Relaxed structures: CaLaFe4Ge4

In CaLaFe4Ge4, every Ge atom was replaced by Si or Pb. Each began in the structure of CaLaFe4Ge4, and the atoms and the lattice relaxed within its symmetry.

CaLaFe4Ge4 (P4/mmm), spin-polarized, relaxed in r2SCAN:
{"group": "P4/mmm", "cell": {"a": 4.032, "c": 10.949}, "sites": [["Ca", "1a", 0, 0, 0], ["Fe", "4i", 0, 0.5, 0.2462], ["Ge", "2g", 0, 0, 0.3775], ["Ge", "2h", 0.5, 0.5, 0.1174], ["La", "1d", 0.5, 0.5, 0.5]]}

CaLaFe4Ge4 (P4/mmm), spin-polarized, relaxed in HSE06:
{"group": "P4/mmm", "cell": {"a": 4.135, "c": 10.88}, "sites": [["Ca", "1a", 0, 0, 0], ["Fe", "4i", 0, 0.5, 0.248], ["Ge", "2g", 0, 0, 0.3822], ["Ge", "2h", 0.5, 0.5, 0.1167], ["La", "1d", 0.5, 0.5, 0.5]]}

CaLaFe4Si4 (P4/mmm), relaxed in PBEsol:
{"group": "P4/mmm", "cell": {"a": 3.979, "c": 9.684}, "sites": [["Ca", "1a", 0, 0, 0], ["Fe", "4i", 0, 0.5, 0.2462], ["La", "1d", 0.5, 0.5, 0.5], ["Si", "2g", 0, 0, 0.3544], ["Si", "2h", 0.5, 0.5, 0.1374]]}

CaLaFe4Si4 (P4/mmm), relaxed in HSE06:
{"group": "P4/mmm", "cell": {"a": 4.032, "c": 9.628}, "sites": [["Ca", "1a", 0, 0, 0], ["Fe", "4i", 0, 0.5, 0.246], ["La", "1d", 0.5, 0.5, 0.5], ["Si", "2g", 0, 0, 0.3405], ["Si", "2h", 0.5, 0.5, 0.1493]]}

CaLaFe4Pb4 (P4/mmm), spin-polarized, unstable to distortion according to a learned potential, relaxed in PBEsol:
{"group": "P4/mmm", "cell": {"a": 4.214, "c": 12.397}, "sites": [["Ca", "1a", 0, 0, 0], ["Fe", "4i", 0, 0.5, 0.2502], ["La", "1d", 0.5, 0.5, 0.5], ["Pb", "2g", 0, 0, 0.3776], ["Pb", "2h", 0.5, 0.5, 0.122]]}

CaLaFe4Pb4 (P4/mmm), spin-polarized, unstable to distortion according to a learned potential, relaxed in HSE06:
{"group": "P4/mmm", "cell": {"a": 4.389, "c": 12.73}, "sites": [["Ca", "1a", 0, 0, 0], ["Fe", "4i", 0, 0.5, 0.2505], ["La", "1d", 0.5, 0.5, 0.5], ["Pb", "2g", 0, 0, 0.3824], ["Pb", "2h", 0.5, 0.5, 0.118]]}

CaLaFe4Si4 (P4/mmm), held on the lattice of CaLaFe4Ge4, relaxed in r2SCAN (doubtful: two programs disagree under PBEsol):
{"group": "P4/mmm", "cell": {"a": 4.033, "c": 10.947}, "sites": [["Ca", "1a", 0, 0, 0], ["Fe", "4i", 0, 0.5, 0.2512], ["La", "1d", 0.5, 0.5, 0.5], ["Si", "2g", 0, 0, 0.3446], ["Si", "2h", 0.5, 0.5, 0.1609]]}

CaLaFe4Si4 (P4/mmm), held on the lattice of CaLaFe4Ge4, relaxed in PBEsol (doubtful: two programs disagree under PBEsol):
{"group": "P4/mmm", "cell": {"a": 4.007, "c": 10.188}, "sites": [["Ca", "1a", 0, 0, 0], ["Fe", "4i", 0, 0.5, 0.2474], ["La", "1d", 0.5, 0.5, 0.5], ["Si", "2g", 0, 0, 0.3506], ["Si", "2h", 0.5, 0.5, 0.1448]]}

CaLaFe4Si4 (P4/mmm), held on the lattice of CaLaFe4Ge4, relaxed in HSE06:
{"group": "P4/mmm", "cell": {"a": 4.135, "c": 10.88}, "sites": [["Ca", "1a", 0, 0, 0], ["Fe", "4i", 0, 0.5, 0.2577], ["La", "1d", 0.5, 0.5, 0.5], ["Si", "2g", 0, 0, 0.3365], ["Si", "2h", 0.5, 0.5, 0.1801]]}
